Relaxed structures from a DFT study of randomly placed Pd atoms on Si sites in Pd2Si (P-62m); 5.8 per 100 lattice sites, or 17% of the Si sites

They can include metastable forms, forms that only their symmetry keeps from distorting, and reference structures, such as a clean host or a free molecule. Many lattices were held, and may come from another functional. Learned potentials proposed many of the starting structures, and made any amorphous part.

A periodic cell (137 Pd and 52 Si atoms), relaxed in PBEsol with the lattice free:
189
Lattice="-0.0087 -11.1746 7.0711 -9.7086 5.5775 7.0675 -9.7385 -5.604 -10.6213" pbc="T T T"
Si -9.805 -5.592 -8.816
Pd -8.892 -3.81 -7.497
Pd -11.621 -5.449 -7.164
Si -9.803 -9.244 -7.004
Pd -8.991 -6.932 -6.988
Pd -10.439 -11.154 -5.358
Pd -11.218 -7.654 -5.425
Pd -7.963 -8.987 -5.325
Pd -13.668 -5.907 -5.307
Pd -7.189 -5.586 -5.31
Pd -9.917 -4.815 -5.326
Pd -7.442 -2.788 -5.304
Pd -14.726 -2.172 -5.193
Pd -12.319 -3.519 -5.046
Pd -9.935 -2.14 -4.599
Si -9.788 -9.334 -3.773
Si -6.642 -7.486 -3.759
Pd -9.046 -6.979 -3.821
Pd -12.198 -9.699 -3.707
Si -13.049 -7.511 -3.57
Pd -12.074 -12.653 -3.486
Pd -8.293 -11.39 -3.536
Si -6.405 -3.839 -3.461
Si -16.287 -1.85 -3.452
Pd -18.608 -1.452 -3.543
Pd -11.577 -5.658 -3.425
Pd -15.432 -4.178 -3.422
Pd -8.704 -4.103 -3.148
Pd -12.046 -1.598 -3.012
Si -3.222 -1.818 -2.9
Si -13.1 -3.782 -2.75
Si -9.702 -1.842 -2.257
Si -9.582 -13.073 -2.244
Pd -7.972 -8.973 -2.052
Pd -10.539 -10.879 -2.002
Pd -11.256 -14.716 -1.926
Si -6.398 -11.266 -1.93
Pd -10.917 -7.977 -1.878
Pd -14.24 -9.103 -1.838
Pd -7.091 -6.07 -1.847
Pd -13.762 -5.937 -1.796
Si -9.662 -5.832 -1.848
Si -16.421 -5.704 -1.779
Pd -4.733 -3.604 -1.803
Pd -17.954 -3.493 -1.828
Pd -14.547 -1.987 -1.818
Pd -16.905 -0.094 -1.774
Si -13.005 0.129 -1.761
Si -13.05 -11.365 -1.725
Pd -10.957 -3.689 -1.628
Pd -7.447 -2.299 -1.61
Pd -8.325 -11.418 -0.529
Pd -3.212 -1.847 -0.464
Pd -13.132 -13.596 -0.431
Pd -15.684 -3.962 -0.375
Pd -5.909 -9.727 -0.165
Si -9.629 -9.384 -0.204
Si -12.976 -7.619 -0.15
Pd -10.612 -12.857 -0.052
Pd -12.083 -9.809 -0.055
Pd -15.411 -7.209 -0.127
Pd -11.318 -5.843 -0.106
Pd -8.699 -4.356 -0.115
Pd -2.38 -4.245 -0.081
Pd -13.145 -3.828 -0.144
Pd -1.571 0.034 -0.1
Pd -8.824 -7.158 0.005
Pd -18.011 -5.607 0.007
Pd -4.952 -5.579 0
Si -16.343 -1.758 0.03
Pd -12.29 -1.336 0.002
Pd -5.628 -1.284 0.033
Pd -8.087 0.042 0.04
Pd -14.7 0.062 -0.003
Pd -14.647 -11.223 0.05
Si -16.151 -9.387 0.124
Si -6.435 -7.475 0.116
Si -6.379 -3.679 0.09
Pd -9.775 -1.951 0.198
Pd -12.479 -11.892 1.596
Pd -3.906 0.199 1.649
Pd -6.963 -11.404 1.671
Pd -10.013 -10.707 1.666
Pd -14.086 -8.988 1.657
Pd -10.94 -7.91 1.739
Pd -17.39 -7.783 1.705
Pd -13.363 -6.064 1.653
Si -9.734 -5.609 1.704
Pd -15.945 -5.41 1.716
Pd -4.504 -3.347 1.719
Pd -14.522 -2.225 1.676
Pd -16.88 -11.248 1.796
Pd -7.811 -8.897 1.828
Pd -4.725 -7.574 1.828
Pd -7.124 -5.563 1.809
Si -3.255 -5.517 1.756
Pd -11.261 -3.648 1.762
Pd -7.538 -2.319 1.756
Pd -1.25 -2.205 1.758
Si -13.003 0.034 1.776
Si -6.429 0.123 1.755
Pd -10.438 0.277 1.816
Pd -14.346 2.152 1.816
Si -9.772 -1.878 2.75
Si -3.243 -9.337 2.99
Pd -5.568 -9.869 3.225
Si -16.138 -9.312 3.169
Si -3.221 -1.758 3.313
Pd -14.613 -11.082 3.445
Pd -12.066 -9.852 3.403
Pd -15.11 -7.117 3.428
Pd -2.366 -7.045 3.399
Pd -8.975 -4.032 3.432
Pd -12.092 -1.532 3.387
Pd -5.586 -1.398 3.422
Pd -18.599 -9.616 3.518
Si -9.691 -9.267 3.532
Si -12.808 -7.602 3.496
Pd -8.957 -6.963 3.516
Pd -2.398 -4.064 3.512
Si -6.465 -3.692 3.456
Pd -14.639 -0.156 3.51
Pd -8.194 -0.113 3.501
Pd -5.527 1.466 3.535
Si -9.662 1.838 3.543
Pd -5.598 -12.7 3.646
Pd -11.416 -5.671 3.583
Pd -4.85 -5.447 3.599
Si -12.929 -3.779 3.636
Pd -12.179 1.524 3.592
Pd -15.262 -3.975 3.727
Pd -8.363 -11.341 3.805
Pd -6.455 -7.51 3.894
Pd -3.856 -10.784 5.107
Pd -16.957 -8.035 5.055
Si -6.423 -11.082 5.197
Pd -1.337 -8.924 5.226
Pd -4.16 -7.969 5.234
Si -3.135 -5.677 5.244
Pd -7.219 -5.249 5.217
Pd -4.508 -3.207 5.238
Pd -7.629 -2.3 5.219
Pd -10.432 -0.099 5.203
Pd -10.656 3.263 5.187
Pd -8.063 -9.08 5.343
Pd -14.09 -8.908 5.262
Pd -10.966 -7.866 5.302
Pd -13.593 -5.62 5.305
Si -9.719 -5.544 5.288
Pd -11.077 -3.39 5.294
Si -12.929 -0.134 5.27
Si -6.413 0 5.26
Pd -7.758 2.187 5.252
Pd -14.142 -2.227 5.412
Pd -10.466 -10.799 5.457
Si -6.417 -7.392 6.25
Pd -4.909 -5.522 6.825
Pd -5.664 -9.63 6.941
Si -16.197 -9.336 6.935
Si -9.783 -1.857 6.926
Pd -8.22 -0.04 6.918
Si -3.229 -9.338 7.022
Si -12.922 -7.378 7.019
Pd -15.257 -7.101 7.009
Pd -8.902 -4.072 7.003
Si -6.488 -3.708 7.01
Si -9.775 1.828 6.968
Pd -8.678 -6.992 7.077
Pd -11.269 -5.687 7.088
Pd -5.742 -1.501 7.101
Pd -12.187 -9.601 7.176
Si -9.689 -9.241 7.193
Pd -12.114 -1.486 7.156
Pd -13.093 -3.924 7.632
Pd -5.399 -7.495 8.523
Si -9.605 -5.519 8.835
Pd -7.065 -5.219 8.831
Pd -7.968 -2.172 8.815
Pd -10.362 0.036 8.796
Pd -7.83 -9.011 8.912
Pd -10.804 -7.864 8.884
Pd -10.707 -3.249 8.892
Pd -13.462 -6.235 9.035
Pd -8.734 -6.97 10.544
Si -6.453 -7.483 10.628
Pd -11.321 -5.586 10.577
Pd -8.789 -4.103 10.703
Si -9.705 -1.873 10.782
Si -9.665 -5.546 12.365

A periodic cell (137 Pd and 52 Si atoms), relaxed in PBEsol with the lattice free:
189
Lattice="-9.8159 5.5944 -6.8363 -6.6623 -11.4097 -3.4306 -6.5684 -0.0396 13.675" pbc="T T T"
Pd -13.791 -6.034 -8.494
Si -16.665 -5.938 -8.465
Pd -14.555 -2.241 -8.521
Si -13.138 -3.937 -7.339
Pd -15.57 -4.294 -7.03
Pd -12.345 -1.677 -6.957
Pd -11.571 -5.781 -6.822
Pd -12.177 1.402 -6.655
Si -13.151 -7.607 -6.601
Pd -18.13 -5.766 -6.589
Pd -10.899 -8.073 -5.158
Pd -11.022 -3.463 -5.202
Si -9.852 -5.77 -5.124
Si -16.167 -5.57 -5.06
Pd -13.639 -4.893 -5.098
Pd -14.638 -2.293 -5.126
Pd -8.224 -2.276 -5.135
Pd -10.619 -0.504 -5.133
Si -13.114 -0.249 -5.117
Pd -11.713 3.68 -5.127
Pd -13.339 -7.477 -4.26
Pd -9.896 1.964 -4.233
Pd -18.178 -5.765 -3.615
Pd -8.253 -0.032 -3.629
Pd -14.896 -0.017 -3.521
Pd -12.349 1.34 -3.48
Si -10.008 -9.56 -3.431
Pd -15.808 -7.348 -3.431
Pd -11.564 -5.706 -3.366
Pd -9.076 -4.361 -3.37
Pd -6.581 -3.759 -3.374
Pd -5.714 -1.325 -3.448
Si -6.616 -7.684 -3.264
Pd -9.07 -7.302 -3.318
Si -16.462 -1.965 -3.336
Si -9.912 -1.985 -3.316
Pd -12.376 -1.76 -3.349
Pd -15.526 -4.275 -3.188
Pd -5.686 1.536 -3.209
Pd -8.875 4.268 -3.245
Si -13.149 -3.97 -2.686
Pd -8.255 1.991 -1.851
Pd -13.917 -6.155 -1.823
Si -16.679 -5.894 -1.759
Pd -17.842 -3.647 -1.769
Pd -4.253 -3.346 -1.82
Si -13.159 -0.09 -1.758
Pd -10.525 -0.06 -1.794
Pd -3.899 0.129 -1.755
Pd -14.466 2.08 -1.773
Pd -11.107 3.267 -1.816
Pd -8.171 -9.362 -1.691
Pd -11.196 -8.107 -1.711
Pd -7.265 -5.99 -1.715
Pd -14.654 -2.113 -1.717
Pd -8.161 -2.043 -1.732
Si -6.728 -0.024 -1.747
Si -9.914 -5.782 -1.648
Pd -10.945 -3.427 -1.62
Pd -6.576 -3.729 -0.476
Si -3.249 -1.857 -0.292
Si -13.092 3.747 -0.262
Pd -15.734 -4.412 -0.171
Pd -13.21 -3.907 -0.221
Si -16.528 -2.068 -0.166
Pd -1.698 0.039 -0.184
Si -13.257 -7.698 -0.146
Si -6.553 -7.598 -0.067
Pd -15.779 -7.341 -0.095
Pd -5.579 -1.324 -0.108
Pd -12.296 1.46 -0.119
Pd -5.77 1.508 -0.081
Si -9.88 1.794 -0.124
Si -9.949 -9.553 0.04
Pd -9.026 -7.329 -0.033
Pd -4.904 -5.617 0.015
Pd -12.368 -1.413 0.043
Pd -11.59 -5.971 0.056
Pd -18.328 -5.716 0.061
Pd -9.01 -4.445 0.083
Pd -14.853 -0.012 0.064
Pd -8.194 0.038 0.106
Pd -9.837 -1.91 0.375
Si -19.708 -3.92 0.963
Pd -14.386 -9.028 1.62
Pd -14.005 -5.997 1.594
Pd -7.218 -6.04 1.644
Pd -11.224 -3.707 1.632
Pd -7.443 -2.245 1.636
Pd -17.091 -0.538 1.625
Pd -13.731 5.346 1.556
Pd -7.651 -9.004 1.748
Si -16.46 -5.798 1.681
Pd -17.463 -3.443 1.709
Pd -4.569 -3.24 1.695
Pd -14.696 -2.302 1.661
Si -13.092 0.061 1.717
Pd -10.534 0.417 1.742
Pd -7.888 2.208 1.749
Pd -14.344 2.264 1.684
Pd -11.365 3.404 1.701
Pd -10.986 -8.16 1.788
Pd -20.442 -6.125 1.803
Si -9.864 -5.899 1.769
Si -6.481 0.048 1.784
Pd -3.927 0.126 1.753
Si -13.225 -3.895 2.838
Pd -8.733 -4.255 3.055
Pd -9.803 -1.87 3.079
Pd -11.811 -5.827 3.192
Si -13.229 -7.745 3.318
Si -6.451 -3.667 3.26
Pd -12.443 -1.604 3.318
Pd -14.903 -0.027 3.348
Pd -12.334 -9.966 3.376
Pd -15.685 -7.413 3.407
Pd -15.471 -4.365 3.446
Pd -19.714 -3.923 3.372
Si -16.316 1.864 3.439
Pd -18.048 -5.891 3.46
Si -16.421 -2.021 3.464
Pd -5.698 1.504 3.499
Si -13.103 3.702 3.45
Pd -15.462 4.144 3.451
Si -9.968 -9.518 3.618
Pd -9.028 -7.222 3.559
Si -3.307 -1.867 3.644
Pd -18.762 -1.53 3.611
Pd -5.635 -1.364 3.59
Pd -8.112 0.034 3.625
Pd -12.338 1.423 3.562
Si -9.821 1.751 3.591
Pd -11.392 -7.876 5.02
Pd -13.83 -6.13 5.046
Pd -14.426 -9.276 5.093
Si -16.377 -5.864 5.138
Pd -10.091 -5.225 5.068
Si -10.203 -2.864 5.132
Pd -7.74 -2.548 5.056
Pd -10.611 -0.133 5.085
Pd -3.95 0.169 5.145
Pd -11.124 3.392 5.089
Pd -17.772 -8.125 5.185
Pd -7.262 -5.77 5.188
Pd -12.44 -3.734 5.19
Pd -17.505 -3.58 5.178
Pd -14.738 -2.156 5.161
Si -13.224 -0.206 5.165
Si -19.579 0.044 5.162
Pd -14.552 2.117 5.217
Pd -16.996 -0.027 5.284
Pd -8.069 0.058 6.483
Pd -5.671 -1.449 6.58
Si -9.777 1.723 6.593
Pd -9.22 -7.412 6.736
Pd -12.219 1.414 6.666
Pd -12.086 -9.977 6.758
Si -13.15 -7.753 6.751
Pd -15.551 -7.341 6.794
Pd -15.36 -4.401 6.814
Si -6.489 -3.747 6.778
Si -16.464 -2.058 6.797
Si -13.001 3.699 6.842
Pd -11.787 -5.752 6.96
Pd -12.41 -1.618 7.024
Pd -14.805 -0.01 7.031
Pd -15.582 4.04 6.997
Pd -8.78 -4.276 7.099
Pd -9.747 -1.814 7.147
Si -16.38 1.776 7.077
Si -13.164 -3.897 7.719
Si -6.539 -0.075 8.425
Si -9.855 -5.913 8.497
Pd -7.433 -2.359 8.51
Pd -10.428 0.44 8.53
Pd -14.256 -9.075 8.579
Pd -11.502 -7.913 8.588
Pd -11.023 -3.664 8.612
Si -12.939 0.144 8.572
Pd -13.978 2.413 8.592
Pd -13.902 -6.079 8.659
Pd -9.704 -1.821 9.948
Pd -8.779 -4.342 10.119
Pd -11.451 -5.776 10.3
Si -9.714 1.824 10.326
Pd -8.04 0.083 10.372
Pd -12.435 -10.03 10.506
Pd -7.707 -2.417 12.034
Si -6.375 0.045 12.034

A periodic cell (137 Pd and 52 Si atoms), relaxed in PBEsol with the lattice free:
189
Lattice="-9.7081 5.5617 3.4967 0.1081 11.28 -10.4414 -9.8161 -5.761 -10.4708" pbc="T T T"
Si -9.605 5.222 -19.194
Pd -8.735 6.979 -17.805
Si -16.177 9.141 -17.681
Pd -11.268 5.556 -17.574
Pd -8.74 3.744 -17.516
Si -12.753 7.518 -17.399
Pd -14.166 8.848 -16.058
Pd -10.833 3.065 -15.797
Pd -13.739 5.921 -15.786
Pd -7.035 6.147 -15.847
Pd -7.977 8.928 -15.794
Pd -16.786 10.424 -15.783
Pd -9.516 5.452 -15.717
Pd -11.143 7.554 -15.578
Si -13.075 3.632 -15.408
Si -9.779 9.318 -14.257
Pd -15.106 3.923 -14.163
Pd -15.635 7.634 -14.201
Pd -5.664 9.509 -14.214
Pd -12.188 9.515 -14.072
Pd -12.366 1.643 -13.972
Pd -11.724 5.185 -14.029
Si -6.518 7.376 -13.953
Si -9.923 1.77 -13.872
Si -13.137 7.262 -13.936
Pd -6.511 3.726 -13.82
Pd -8.956 7.15 -13.819
Pd -14.867 10.435 -13.774
Pd -9.075 3.972 -13.698
Si -9.773 -1.924 -13.114
Si -16.516 9.279 -12.609
Pd -16.048 5.681 -12.473
Pd -14.344 13.035 -12.5
Si -9.964 5.526 -12.254
Pd -11.295 7.536 -12.278
Si -3.656 9.847 -12.337
Pd -10.307 10.655 -12.334
Si -12.936 10.96 -12.342
Pd -8.029 1.943 -12.197
Pd -7.212 5.827 -12.165
Si -13.048 0.123 -12.103
Pd -10.495 0.313 -12.109
Pd -14.415 2.125 -12.09
Pd -17.951 7.459 -12.066
Pd -4.838 7.74 -12.123
Pd -14.04 8.506 -12.074
Pd -7.731 8.84 -12.057
Pd -11.12 3.237 -11.995
Pd -13.498 5.564 -11.99
Pd -5.812 10.708 -11.809
Si -6.54 3.667 -11.164
Pd -9.734 -1.966 -10.716
Pd -11.813 12.3 -10.564
Pd -12.265 -1.448 -10.488
Pd -5.695 1.5 -10.509
Pd -8.807 4.091 -10.51
Pd -5.016 5.442 -10.468
Pd -9.063 6.985 -10.504
Pd -2.488 7.05 -10.541
Pd -12.064 9.558 -10.454
Pd -8.201 11.141 -10.488
Pd -14.471 11.188 -10.49
Si -16.233 1.777 -10.437
Si -13.027 3.655 -10.447
Pd -15.338 4.07 -10.421
Pd -17.991 5.242 -10.426
Si -6.593 7.482 -10.436
Si -9.686 9.268 -10.444
Pd -1.549 11.269 -10.401
Si -9.579 13.073 -10.357
Pd -14.712 -0.081 -10.288
Pd -8.112 0.026 -10.29
Si -9.737 1.815 -10.305
Pd -11.406 5.445 -10.265
Si -12.953 7.282 -10.265
Pd -5.512 12.907 -10.335
Pd -12.22 1.439 -10.227
Pd -15.353 6.861 -10.192
Pd -3.575 9.52 -10.099
Pd -5.906 10.552 -9.09
Pd -1.011 8.802 -8.876
Pd -7.81 -2.174 -8.754
Si -3.291 5.595 -8.771
Pd -11.185 -3.43 -8.729
Pd -16.97 -0.061 -8.699
Pd -10.435 -0.055 -8.671
Pd -7.224 5.729 -8.693
Pd -4.997 7.717 -8.736
Pd -14.013 8.837 -8.653
Pd -7.894 8.828 -8.735
Si -12.92 11.112 -8.713
Pd -3.627 11.857 -8.651
Pd -7.77 13.234 -8.742
Pd -10.959 14.523 -8.731
Pd -14.16 -2.353 -8.605
Si -6.417 0.03 -8.619
Pd -14.341 2.147 -8.572
Pd -7.793 2.219 -8.635
Pd -17.183 3.067 -8.605
Pd -4.416 3.22 -8.639
Pd -10.798 3.279 -8.616
Si -16.298 5.378 -8.631
Pd -13.646 5.421 -8.585
Si -9.651 5.543 -8.638
Pd -11.011 7.722 -8.604
Pd -10.372 10.939 -8.64
Si -12.952 -0.147 -8.531
Pd -3.226 9.456 -7.312
Si -9.682 -2.052 -7.249
Si -6.471 3.757 -7.191
Si -9.741 12.944 -7.223
Pd -8.781 15.281 -7.2
Pd -14.837 -0.135 -7.058
Si -12.894 3.637 -7.148
Pd -4.94 5.542 -7.087
Si -0.087 7.412 -7.084
Pd -8.097 11.025 -7.065
Pd -5.723 12.628 -7.101
Pd -8.243 -0.074 -6.976
Pd -12.049 1.443 -6.958
Pd -2.475 6.979 -7.044
Pd -5.748 -1.55 -6.901
Si -9.681 1.835 -6.933
Pd -2.422 4.105 -6.856
Pd -8.776 4.152 -6.858
Pd -11.411 5.472 -6.888
Si -12.97 7.354 -6.934
Si -6.571 7.482 -6.92
Si -9.709 9.277 -6.877
Pd -12.084 9.631 -6.87
Pd -18.59 1.125 -6.78
Pd -5.747 1.499 -6.846
Si -16.245 1.75 -6.765
Pd -15.297 4.054 -6.783
Pd -8.945 7.032 -6.798
Pd -11.933 -1.487 -6.748
Si -3.301 1.834 -6.749
Pd -5.679 9.745 -6.589
Pd -8.032 13.241 -5.445
Pd -4.737 7.537 -5.29
Pd -10.417 11.205 -5.319
Si -6.65 -0.074 -5.166
Pd -4.131 -0.01 -5.243
Pd -4.979 3.62 -5.207
Pd -7.077 5.661 -5.171
Pd -7.951 2.071 -5.149
Pd -10.723 3.175 -5.092
Si -9.775 5.513 -5.078
Si -3.258 5.568 -5.136
Pd -13.625 5.794 -5.107
Pd -0.742 5.899 -5.143
Pd -11.177 7.64 -5.074
Pd -7.81 8.969 -5.114
Si -6.494 11.384 -5.061
Pd -10.357 0.111 -5.026
Pd -13.312 0.244 -4.993
Pd -13.49 2.889 -5
Pd -15.782 1.469 -4.492
Pd -2.911 2.163 -4.42
Si -9.789 9.292 -3.731
Pd -5.759 1.458 -3.498
Si -6.443 7.51 -3.474
Pd -8.327 11.129 -3.485
Pd -8.696 4.151 -3.426
Pd -8.894 7.05 -3.413
Pd -8.092 -0.189 -3.258
Si -9.537 1.738 -3.296
Si -6.411 3.72 -3.295
Pd -4.909 5.653 -3.331
Pd -2.298 4.41 -3.214
Pd -11.429 5.492 -3.242
Pd -11.916 1.452 -3.122
Si -12.96 3.635 -2.853
Pd -3.714 0.868 -2.001
Pd -1.395 2.148 -1.776
Pd -7.406 8.885 -1.803
Pd -10.542 3.24 -1.67
Pd -7.749 2.166 -1.607
Pd -4.659 3.517 -1.634
Si -9.589 5.611 -1.623
Pd -7.114 5.661 -1.602
Pd -10.202 8.709 -1.492
Pd -12.886 3.34 -0.445
Pd -11.326 5.52 -0.06
Si -3.181 2.028 -0.027
Pd -8.817 7.145 0.117
Si -6.425 3.804 0.158
Pd -8.78 4.125 0.189
Si -9.768 5.679 1.772
